Relaxed point defects in ZnGaAlTeSe3 (P1)

Each is one defect in a periodic cell, named by the atoms that it adds and removes. Nearby atoms may have rearranged, and its site needn't be the most stable one. Unless it was free, the lattice is the bulk crystal's, which may come from another functional.

Al in place of one Se atom (Al8Ga7Se20Te7Zn7, charge -2, atomic moments summing to 0.4 μB), loosely relaxed in r2SCAN+rVV10:
49
Lattice="2.8971 8.5209 5.543 8.5625 -2.8792 -5.5422 0.2906 5.5402 -11.0799" pbc="T T T"
Al 8.874 5.606 -13.774
Se 7.42 4.137 -12.53
Se 10.32 7.046 -12.468
Ga 8.846 2.804 -11.096
Zn 5.869 5.517 -11.141
Ga 8.951 8.442 -10.996
Se 4.462 4.197 -9.667
Te 1.822 6.883 -9.584
Te 7.474 6.867 -9.558
Te 7.5 1.273 -9.497
Se 10.135 9.882 -9.467
Al 5.878 2.924 -8.277
Al 5.994 8.498 -8.165
Se 1.626 4.325 -7.052
Se 4.476 1.436 -7.015
Se 7.371 4.306 -6.96
Se 4.533 6.997 -6.96
Se 10.205 6.951 -6.974
Se 7.483 9.831 -6.909
Zn 3.016 2.86 -5.657
Ga 5.863 11.387 -5.745
Ga 5.886 0.103 -5.554
Zn 3.111 13.811 -5.631
Zn 8.722 2.796 -5.526
Ga 5.985 5.694 -5.517
Zn 3.14 8.446 -5.489
Zn 8.813 8.38 -5.519
Se 1.559 1.575 -4.214
Se 7.226 1.511 -4.067
Se 1.612 7.099 -4.085
Te 4.582 4.148 -3.977
Se 7.304 7.099 -4.043
Te 10.319 4.186 -3.921
Te 4.7 9.763 -3.898
Al 2.72 0.045 -2.708
Al 2.979 5.734 -2.659
Al 3.045 11.337 -2.694
Al 8.68 5.771 -2.596
Se 4.332 1.494 -1.524
Se 7.258 4.235 -1.402
Se 1.587 4.252 -1.397
Se 4.482 7.103 -1.376
Se 10.145 7.212 -1.402
Ga 3.046 2.866 0.03
Ga 3.14 8.602 0.005
Zn 5.838 5.642 0.095
Se 4.295 4.377 1.562
Te 7.411 7.116 1.554
Al 3.991 6.944 3.814

Al in place of one Te atom (Al8Ga7Se21Te6Zn7, charge +1), relaxed in r2SCAN+rVV10:
49
Lattice="2.8971 8.5209 5.543 8.5625 -2.8792 -5.5422 0.2906 5.5402 -11.0799" pbc="T T T"
Al 9.015 5.321 -13.65
Se 7.346 4.062 -12.463
Se 10.283 7.053 -12.47
Zn 5.983 5.61 -11.14
Ga 8.864 8.465 -11.098
Ga 8.798 2.812 -11.022
Se 4.398 4.383 -9.609
Se 10.208 9.936 -9.627
Te 7.397 1.272 -9.488
Te 7.514 6.954 -9.476
Al 2.588 6.8 -8.805
Al 5.951 8.666 -8.277
Al 5.807 2.908 -8.219
Se 4.447 1.357 -6.992
Se 7.345 4.253 -6.98
Se 1.658 4.416 -7.046
Se 10.214 7.074 -7.006
Se 4.428 7.17 -7.03
Se 7.431 10.01 -6.951
Se 4.701 12.759 -7.002
Zn 8.718 2.642 -5.557
Zn 2.981 2.785 -5.622
Ga 5.918 5.607 -5.586
Zn 8.743 8.448 -5.569
Ga 5.896 0.029 -5.521
Ga 6.028 11.386 -5.519
Zn 2.973 8.497 -5.41
Se 7.179 7.135 -4.184
Se 7.385 1.231 -4.053
Se 1.474 1.522 -4.146
Te 4.557 4.106 -4.017
Te 10.215 4.17 -4.017
Se 1.574 7.055 -3.999
Te 4.681 9.839 -3.942
Al 2.933 0.2 -2.755
Al 8.559 5.741 -2.777
Al 3.063 11.443 -2.701
Al 2.934 5.615 -2.6
Se 4.477 1.566 -1.549
Se 7.179 4.243 -1.493
Se 4.409 7.165 -1.492
Se 10.091 7.161 -1.538
Se 1.62 4.057 -1.325
Zn 11.12 5.343 -0.366
Zn 5.768 5.694 -0.065
Ga 3.069 8.575 -0.03
Ga 3.081 2.596 0.201
Se 4.282 4.427 1.412
Te 7.354 7.029 1.532

Al in place of one Te atom (Al8Ga7Se21Te6Zn7, charge +3), loosely relaxed in r2SCAN+rVV10:
49
Lattice="2.8971 8.5209 5.543 8.5625 -2.8792 -5.5422 0.2906 5.5402 -11.0799" pbc="T T T"
Al 8.499 5.956 -13.473
Se 7.39 4.103 -12.59
Se 10.303 7.085 -12.494
Zn 6.024 5.64 -11.172
Ga 8.862 2.893 -11.065
Ga 8.859 8.531 -11.051
Se 4.531 4.25 -9.704
Te 7.482 1.287 -9.575
Se 10.217 9.985 -9.628
Te 7.562 6.919 -9.482
Al 3.099 6.123 -8.813
Al 5.98 8.597 -8.257
Al 5.927 2.849 -8.178
Se 1.732 4.523 -7.176
Se 4.428 1.353 -7.075
Se 7.379 4.308 -6.992
Se 4.496 7.075 -6.969
Se 10.273 7.116 -7.027
Se 7.46 9.977 -6.979
Se 4.663 12.75 -7.016
Ga 5.784 -0.017 -5.573
Zn 8.74 2.744 -5.579
Zn 3.055 2.783 -5.645
Zn 8.765 8.416 -5.569
Ga 5.985 11.314 -5.614
Ga 5.973 5.574 -5.499
Zn 2.959 8.444 -5.42
Se 7.15 1.457 -4.173
Se 1.496 1.555 -4.197
Se 7.201 7.15 -4.15
Te 4.532 4.092 -3.974
Te 10.232 4.196 -4.005
Se 1.58 7.058 -3.969
Te 4.679 9.808 -3.985
Al 2.882 0.208 -2.759
Al 3.091 11.461 -2.778
Al 8.571 5.759 -2.749
Al 2.907 5.567 -2.538
Se 7.17 4.248 -1.472
Se 4.4 7.118 -1.47
Se 10.098 7.213 -1.536
Se 4.329 1.572 -1.403
Se 1.539 3.998 -1.245
Zn 11.124 5.392 -0.371
Zn 5.695 5.629 -0.014
Ga 3.082 8.583 -0.045
Ga 2.937 2.589 0.348
Se 4.21 4.333 1.507
Te 7.305 7.02 1.553

Al in place of one Te atom (Al8Ga7Se21Te6Zn7, charge +5), loosely relaxed in r2SCAN+rVV10:
49
Lattice="2.8971 8.5209 5.543 8.5625 -2.8792 -5.5422 0.2906 5.5402 -11.0799" pbc="T T T"
Al 8.44 6.022 -13.46
Se 7.339 4.133 -12.589
Se 10.277 7.159 -12.551
Zn 6.042 5.662 -11.091
Ga 8.859 8.581 -11.063
Ga 8.738 2.989 -10.98
Se 4.556 4.133 -9.691
Te 7.469 1.238 -9.589
Se 10.067 4.336 -9.553
Se 10.212 9.99 -9.589
Te 7.588 6.935 -9.48
Al 5.95 8.573 -8.366
Al 5.963 2.736 -8.121
Al 3.437 5.279 -7.978
Se 4.412 1.297 -7.033
Se 7.376 4.316 -7.033
Se 10.205 7.065 -7.016
Se 7.379 9.948 -7.019
Se 4.598 12.678 -7.035
Se 1.59 4.3 -6.932
Se 4.494 7.084 -6.916
Zn 8.762 2.819 -5.596
Zn 8.715 8.423 -5.612
Ga 5.879 11.234 -5.65
Ga 5.811 -0.04 -5.539
Zn 3.086 2.635 -5.501
Zn 2.866 8.568 -5.453
Ga 6.087 5.574 -5.447
Se 7.182 1.489 -4.229
Se 1.443 1.531 -4.116
Se 7.221 7.184 -4.111
Te 4.543 4.152 -3.989
Te 10.241 4.201 -4.003
Te 4.672 9.74 -3.965
Al 2.809 0.111 -2.786
Al 3.012 11.348 -2.814
Al 2.947 5.79 -2.72
Al 8.6 5.776 -2.736
Se 4.339 1.45 -1.457
Se 1.509 4.209 -1.548
Se 7.158 4.278 -1.477
Se 4.434 7.201 -1.48
Se 10.128 7.214 -1.51
Ga 3.325 3.264 -0.383
Zn 11.101 5.363 -0.36
Zn 5.759 5.738 -0.04
Ga 3.064 8.592 -0.04
Se 4.168 4.418 1.468
Te 7.348 6.991 1.596

Al in place of one Te atom (Al8Ga7Se21Te6Zn7, charge -1), relaxed in r2SCAN+rVV10:
49
Lattice="2.8971 8.5209 5.543 8.5625 -2.8792 -5.5422 0.2906 5.5402 -11.0799" pbc="T T T"
Al 8.959 5.491 -13.621
Se 7.341 4.124 -12.433
Se 10.291 7.102 -12.424
Zn 5.918 5.575 -11.084
Ga 8.788 2.814 -11.033
Zn 0.46 5.425 -10.988
Ga 8.883 8.456 -11.013
Se 4.39 4.284 -9.611
Al 1.738 6.874 -9.559
Se 10.199 9.883 -9.605
Te 7.423 1.248 -9.472
Te 7.497 6.897 -9.467
Al 5.794 2.87 -8.23
Al 5.931 8.563 -8.223
Se 4.636 12.572 -7.106
Se 4.45 1.339 -6.961
Se 7.293 4.261 -6.977
Se 1.607 4.35 -7.006
Se 10.218 7.008 -6.97
Se 4.458 7.068 -7.01
Se 7.443 9.923 -6.937
Zn 8.671 2.699 -5.573
Zn 2.965 2.787 -5.596
Ga 5.902 5.681 -5.571
Ga 6.025 11.349 -5.564
Ga 5.934 0.002 -5.527
Zn 8.761 8.399 -5.528
Zn 3.046 8.454 -5.494
Se 7.294 1.35 -4.059
Se 1.502 1.472 -4.104
Se 7.245 7.088 -4.101
Te 4.553 4.128 -3.998
Te 10.224 4.127 -3.997
Se 1.582 7.096 -4.043
Te 4.677 9.811 -3.949
Al 2.897 0.089 -2.687
Al 8.635 5.714 -2.671
Al 3.026 11.405 -2.696
Al 2.941 5.685 -2.642
Se 4.402 1.52 -1.505
Se 7.2 4.212 -1.454
Se 4.435 7.156 -1.452
Se 1.596 4.177 -1.389
Se 10.155 7.059 -1.406
Zn 5.8 5.659 -0.026
Ga 3.078 8.546 0.015
Ga 2.981 2.719 0.172
Se 4.331 4.375 1.422
Te 7.379 7.019 1.545

Al in place of one Te atom (Al8Ga7Se21Te6Zn7, charge -3), relaxed in r2SCAN+rVV10:
49
Lattice="2.8971 8.5209 5.543 8.5625 -2.8792 -5.5422 0.2906 5.5402 -11.0799" pbc="T T T"
Al 8.839 5.596 -13.758
Se 7.335 4.121 -12.472
Se 10.147 7.158 -12.433
Ga 8.789 2.781 -11.087
Zn 5.886 5.515 -11.081
Ga 8.834 8.482 -10.936
Zn 0.706 5.441 -10.702
Se 4.443 4.118 -9.616
Te 7.453 1.204 -9.531
Se 10.261 9.838 -9.539
Te 7.437 6.867 -9.444
Al 1.936 7.008 -9.339
Al 5.888 2.801 -8.182
Al 5.684 8.377 -8.229
Se 3.787 6.994 -7.603
Se 1.597 4.19 -6.97
Se 7.334 4.205 -6.984
Se 7.31 9.712 -6.97
Se 4.664 12.581 -7.009
Se 4.443 1.329 -6.936
Se 10.186 6.904 -6.946
Se 7.456 -1.44 -6.728
Ga 5.974 6.215 -5.824
Zn 2.955 8.387 -5.737
Zn 8.652 2.751 -5.566
Ga 6.053 11.236 -5.573
Ga 5.946 0.023 -5.506
Zn 3.086 2.827 -5.476
Zn 8.733 8.317 -5.478
Se 1.556 1.439 -4.071
Te 4.659 4.342 -4.102
Se 1.571 7.109 -4.14
Te 4.599 9.682 -4.071
Se 7.142 1.508 -4.045
Te 10.28 4.108 -3.94
Se 7.467 7.124 -3.814
Al 2.976 5.721 -2.736
Al 3.02 11.268 -2.672
Al 2.922 0.063 -2.638
Al 8.846 5.776 -2.513
Se 4.38 1.521 -1.458
Se 1.58 4.282 -1.455
Se 4.438 7.182 -1.457
Se 7.276 4.279 -1.424
Zn 5.815 5.69 -0.06
Ga 2.861 2.835 0.124
Ga 3.1 8.521 0.055
Se 4.368 4.39 1.356
Te 7.389 7.003 1.564

Al in place of one Te atom (Al8Ga7Se21Te6Zn7, charge +2, atomic moments summing to 0.5 μB), relaxed in r2SCAN+rVV10:
49
Lattice="2.8971 8.5209 5.543 8.5625 -2.8792 -5.5422 0.2906 5.5402 -11.0799" pbc="T T T"
Al 9.028 5.399 -13.7
Se 7.403 4.08 -12.522
Se 10.336 7.043 -12.5
Zn 6.015 5.621 -11.174
Ga 8.86 8.439 -11.125
Ga 8.812 2.85 -11.018
Se 10.183 9.928 -9.655
Se 4.4 4.402 -9.642
Te 7.39 1.305 -9.51
Te 7.535 6.921 -9.487
Al 2.737 6.485 -8.726
Al 5.975 8.629 -8.266
Al 5.814 2.925 -8.201
Se 1.673 4.465 -7.084
Se 4.444 1.361 -7.012
Se 7.352 4.271 -6.971
Se 4.465 7.136 -6.984
Se 10.229 7.104 -7.002
Se 7.429 10.014 -6.954
Se 4.662 12.754 -7.022
Zn 8.712 2.677 -5.557
Zn 3.009 2.787 -5.634
Zn 8.732 8.445 -5.562
Ga 5.989 11.381 -5.551
Ga 5.874 0.022 -5.534
Ga 5.946 5.593 -5.536
Zn 2.98 8.49 -5.395
Se 1.465 1.557 -4.168
Se 7.176 7.149 -4.157
Se 7.373 1.246 -4.071
Te 4.561 4.079 -3.995
Te 10.212 4.18 -4.018
Se 1.581 7.064 -3.979
Te 4.688 9.839 -3.936
Al 2.883 0.207 -2.766
Al 8.554 5.746 -2.766
Al 3.057 11.459 -2.737
Al 2.942 5.606 -2.591
Se 4.385 1.566 -1.476
Se 7.168 4.237 -1.491
Se 4.409 7.147 -1.472
Se 10.085 7.181 -1.546
Se 1.58 4.048 -1.324
Zn 11.092 5.352 -0.383
Zn 5.759 5.672 -0.04
Ga 3.067 8.583 -0.034
Ga 3.023 2.693 0.216
Se 4.252 4.402 1.472
Te 7.337 7.044 1.549

Al in place of one Te atom (Al8Ga7Se21Te6Zn7, charge +4, atomic moments summing to 0.4 μB), relaxed in r2SCAN+rVV10:
49
Lattice="2.8971 8.5209 5.543 8.5625 -2.8792 -5.5422 0.2906 5.5402 -11.0799" pbc="T T T"
Al 8.466 5.993 -13.478
Se 7.354 4.121 -12.607
Se 10.281 7.149 -12.559
Zn 6.011 5.647 -11.146
Ga 8.854 8.567 -11.083
Ga 8.742 2.947 -10.989
Se 4.517 4.189 -9.782
Se 10.191 9.972 -9.6
Te 7.422 1.303 -9.518
Te 7.564 6.922 -9.528
Al 5.955 8.558 -8.356
Al 5.849 2.86 -8.122
Al 3.779 4.896 -7.553
Se 4.393 1.29 -7.028
Se 7.393 4.344 -7.024
Se 10.163 7.054 -7.018
Se 7.385 9.94 -7.014
Se 4.591 12.659 -7.05
Se 1.523 4.277 -6.922
Se 4.513 7.13 -6.926
Zn 8.757 2.829 -5.605
Zn 8.741 8.454 -5.573
Ga 5.919 11.266 -5.633
Ga 5.797 -0.024 -5.546
Zn 3.023 2.648 -5.527
Ga 6.072 5.665 -5.49
Zn 2.92 8.539 -5.489
Se 7.191 1.482 -4.23
Se 1.411 1.527 -4.108
Se 7.235 7.203 -4.086
Te 4.538 4.182 -4.037
Te 10.237 4.188 -3.994
Se 1.513 7.216 -4.047
Te 4.66 9.767 -3.977
Al 2.784 0.11 -2.79
Al 2.994 11.35 -2.793
Al 2.946 5.799 -2.744
Al 8.61 5.785 -2.735
Se 1.524 4.219 -1.551
Se 4.345 1.473 -1.528
Se 7.158 4.291 -1.49
Se 4.413 7.214 -1.482
Se 10.135 7.208 -1.488
Ga 3.349 3.264 -0.4
Zn 11.113 5.349 -0.347
Zn 5.751 5.749 -0.053
Ga 3.03 8.6 -0.038
Se 4.187 4.416 1.455
Te 7.335 6.999 1.589

Al in place of one Zn atom (Al8Ga7Se21Te7Zn6, charge +1), loosely relaxed in r2SCAN+rVV10:
49
Lattice="2.8971 8.5209 5.543 8.5625 -2.8792 -5.5422 0.2906 5.5402 -11.0799" pbc="T T T"
Al 8.8 5.618 -13.737
Se 7.407 4.101 -12.511
Se 10.322 7.033 -12.532
Ga 8.853 2.792 -11.056
Zn 5.987 5.536 -11.074
Ga 8.92 8.425 -11.115
Se 10.298 9.886 -9.661
Se 4.479 4.249 -9.606
Te 7.452 1.25 -9.506
Te 1.866 6.904 -9.526
Te 7.574 6.917 -9.496
Al 5.857 2.852 -8.214
Al 5.941 8.502 -8.215
Se 4.434 1.337 -6.986
Se 1.675 4.302 -6.98
Se 7.338 4.283 -6.976
Se 4.525 7.004 -6.979
Se 10.208 7.014 -6.998
Se 7.423 9.944 -6.98
Se 4.617 12.68 -6.953
Zn 2.993 2.77 -5.556
Zn 8.677 2.766 -5.559
Zn 8.767 8.424 -5.555
Ga 5.828 0.051 -5.488
Ga 5.961 5.676 -5.53
Zn 3.077 8.401 -5.533
Ga 6.08 11.311 -5.485
Se 1.481 1.487 -4.089
Se 7.178 1.469 -4.08
Se 1.578 7.12 -4.068
Se 7.277 7.122 -4.083
Te 4.573 4.135 -3.975
Te 10.269 4.129 -3.983
Te 4.673 9.773 -3.963
Al 2.869 0.119 -2.707
Al 2.962 5.729 -2.689
Al 8.632 5.698 -2.72
Al 3.106 11.375 -2.65
Se 1.54 4.22 -1.452
Se 4.362 1.503 -1.437
Se 7.213 4.235 -1.448
Se 10.132 7.114 -1.4
Se 4.443 7.157 -1.441
Ga 2.999 2.928 -0.026
Zn 5.766 5.655 -0.01
Ga 3.076 8.567 -0.003
Se 4.275 4.344 1.462
Te 7.357 6.992 1.591
Al 2.898 8.517 5.529

One Zn vacancy (Al14Ga14Se42Te14Zn13, charge -2), relaxed in r2SCAN+rVV10:
97
Lattice="8.7654 8.4129 -5.5389 -5.7668 5.754 11.0835 11.1689 0.1015 11.0808" pbc="T T T"
Se 7.352 7.168 -4.123
Se 10.113 7.131 -1.453
Se 7.337 9.896 -1.458
Zn 5.787 5.631 -0.018
Ga 8.757 8.556 -0.026
Ga 2.931 2.844 0.079
Te 1.439 1.293 1.419
Se 10.078 9.979 1.445
Se 4.296 4.345 1.451
Se 4.401 10.004 1.462
Te 7.373 7.018 1.556
Te 13.057 7.007 1.566
Al 0.036 2.926 2.78
Al 5.642 2.957 2.852
Al 5.774 8.614 2.857
Al 11.446 8.603 2.852
Se 4.205 1.44 4.052
Se 1.467 4.388 4.079
Se 7.139 4.366 4.112
Se 4.345 7.115 4.091
Se 10.025 7.104 4.093
Se 15.709 7.097 4.104
Se 7.261 10.017 4.107
Se 12.925 10.019 4.115
Se 4.425 12.803 4.144
Ga 5.656 0.16 5.528
Zn -2.845 2.886 5.537
Zn 2.788 2.871 5.495
Ga 0.106 5.78 5.535
Ga 5.771 5.789 5.542
Zn 8.583 8.523 5.527
Zn 14.291 8.504 5.542
Zn 2.918 8.555 5.537
Ga 5.826 11.474 5.479
Zn 8.479 2.862 5.557
Ga 11.438 5.782 5.571
Se 6.973 1.562 6.99
Se 1.417 7.227 6.988
Se 7.098 7.211 6.995
Se 12.773 7.216 7.004
Se 7.185 12.848 6.992
Te 4.378 4.239 7.096
Te 10.081 4.215 7.142
Te -1.27 4.261 7.112
Te 4.508 9.904 7.11
Te 10.177 9.879 7.117
Te 15.861 9.901 7.108
Al 2.819 11.503 8.338
Al 2.773 5.84 8.392
Al 8.452 5.82 8.408
Al 14.141 5.829 8.419
Al 8.55 11.48 8.388
Al 8.37 0.258 8.477
Al -2.908 5.788 8.475
Se 1.357 4.345 9.643
Se 7.016 4.357 9.646
Se 4.251 7.265 9.648
Se 15.632 7.269 9.644
Se 1.456 9.969 9.634
Se 7.134 9.978 9.638
Se 9.856 1.59 9.694
Se 12.734 4.341 9.657
Se -1.411 7.278 9.653
Se 9.936 7.251 9.652
Se 12.819 9.994 9.651
Se 10.031 12.894 9.65
Ga 8.514 2.989 11.03
Ga 2.791 3.022 11.09
Zn 11.271 5.718 11.087
Zn -0.108 5.765 11.08
Zn 5.596 5.766 11.073
Ga 2.871 8.669 11.093
Ga 8.573 8.667 11.093
Ga 14.262 8.662 11.095
Zn 5.683 11.411 11.067
Zn 11.399 11.429 11.1
Se 4.104 4.455 12.544
Se 9.76 4.452 12.544
Se 4.208 10.089 12.544
Se 9.892 10.097 12.541
Te 1.504 7.115 12.666
Te 7.183 7.124 12.663
Te 12.855 7.128 12.653
Te 12.952 12.787 12.7
Al 5.484 3.061 13.938
Al 5.57 8.711 13.96
Al 11.26 8.725 13.965
Se 6.949 4.49 15.203
Se 4.158 7.206 15.196
Se 9.832 7.216 15.177
Se 7.051 10.134 15.205
Se 12.721 10.149 15.212
Zn 8.397 8.62 16.641
Ga 5.591 5.889 16.673
Ga 11.418 11.618 16.714
Se 6.93 7.304 18.103
Te 9.977 10.005 18.191
